Relaxed crystal structures

SnSe (P41212), relaxed in r2SCAN+rVV10:
{"group": "P4_12_12", "cell": {"a": 4.27, "c": 23.443}, "sites": [["Sn", "8b", 0.314, 0.7926, 0.0633], ["Se", "8b", 0.7623, 0.2629, 0.0523]]}

Sn5Te4Se (I4/m), relaxed in r2SCAN+rVV10:
{"group": "I4/m", "cell": {"a": 9.897, "c": 6.274}, "sites": [["Se", "2a", 0, 0, 0], ["Te", "8h", 0.1983, 0.4047, 0], ["Sn", "2b", 0, 0, 0.5], ["Sn", "8h", 0.2897, 0.097, 0]]}

Sn5PoTe4 (I4/m), relaxed in r2SCAN+rVV10:
{"group": "I4/m", "cell": {"a": 10.054, "c": 6.359}, "sites": [["Po", "2a", 0, 0, 0], ["Te", "8h", 0.1998, 0.3993, 0], ["Sn", "2b", 0, 0, 0.5], ["Sn", "8h", 0.3043, 0.1009, 0]]}

PbSn2Po3 (I4/mmm), relaxed in r2SCAN+rVV10:
{"group": "I4/mmm", "cell": {"a": 4.61, "c": 19.556}, "sites": [["Pb", "2a", 0, 0, 0], ["Sn", "4e", 0, 0, 0.3339], ["Po", "2b", 0, 0, 0.5], ["Po", "4e", 0, 0, 0.169]]}

PbSn2Po2Te (I4/mmm), relaxed in r2SCAN+rVV10:
{"group": "I4/mmm", "cell": {"a": 4.578, "c": 19.425}, "sites": [["Pb", "2a", 0, 0, 0], ["Sn", "4e", 0, 0, 0.337], ["Te", "2b", 0, 0, 0.5], ["Po", "4e", 0, 0, 0.169]]}

PbSn2PoTe2 (I4/mmm), relaxed in r2SCAN+rVV10:
{"group": "I4/mmm", "cell": {"a": 4.552, "c": 19.299}, "sites": [["Pb", "2a", 0, 0, 0], ["Sn", "4e", 0, 0, 0.3309], ["Po", "2b", 0, 0, 0.5], ["Te", "4e", 0, 0, 0.1694]]}

PbSn2PoTe2 (P3m1), relaxed in r2SCAN+rVV10:
{"group": "P3m1", "cell": {"a": 4.543, "c": 11.213}, "sites": [["Pb", "1a", 0, 0, 0], ["Te", "1b", "1/3", "2/3", 0.1591], ["Sn", "1c", "2/3", "1/3", 0.33], ["Po", "1a", 0, 0, 0.4887], ["Sn", "1b", "1/3", "2/3", 0.6681], ["Te", "1c", "2/3", "1/3", 0.8175]]}

PbSn2PoTe2 (Pnma), relaxed in r2SCAN+rVV10:
{"group": "Pnma", "cell": {"a": 12.469, "b": 13.636, "c": 4.728}, "sites": [["Pb", "4c", 0.1201, 0.75, 0.0781], ["Sn", "8d", 0.1232, 0.0788, 0.0841], ["Po", "4c", 0.3694, 0.75, 0.0121], ["Te", "8d", 0.3564, 0.0815, 0.0153]]}

Sn5PoTe4 (R3m), relaxed in r2SCAN+rVV10:
{"group": "R3m", "cell": {"a": 4.49, "c": 55.603}, "sites": [["Po", "3a", 0, 0, 0], ["Sn", "3a", 0, 0, 0.1034], ["Te", "3a", 0, 0, 0.1996], ["Sn", "3a", 0, 0, 0.3014], ["Te", "3a", 0, 0, 0.401], ["Sn", "3a", 0, 0, 0.5027], ["Te", "3a", 0, 0, 0.5989], ["Sn", "3a", 0, 0, 0.7041], ["Te", "3a", 0, 0, 0.8002], ["Sn", "3a", 0, 0, 0.902]]}

Sn5PoTe4 (I4mm), relaxed in r2SCAN+rVV10:
{"group": "I4mm", "cell": {"a": 4.497, "c": 32.047}, "sites": [["Po", "2a", 0, 0, 0], ["Sn", "2a", 0, 0, 0.1068], ["Te", "2a", 0, 0, 0.2006], ["Sn", "2a", 0, 0, 0.3059], ["Te", "2a", 0, 0, 0.3995], ["Sn", "2a", 0, 0, 0.5076], ["Te", "2a", 0, 0, 0.6016], ["Sn", "2a", 0, 0, 0.7057], ["Te", "2a", 0, 0, 0.8001], ["Sn", "2a", 0, 0, 0.9033]]}
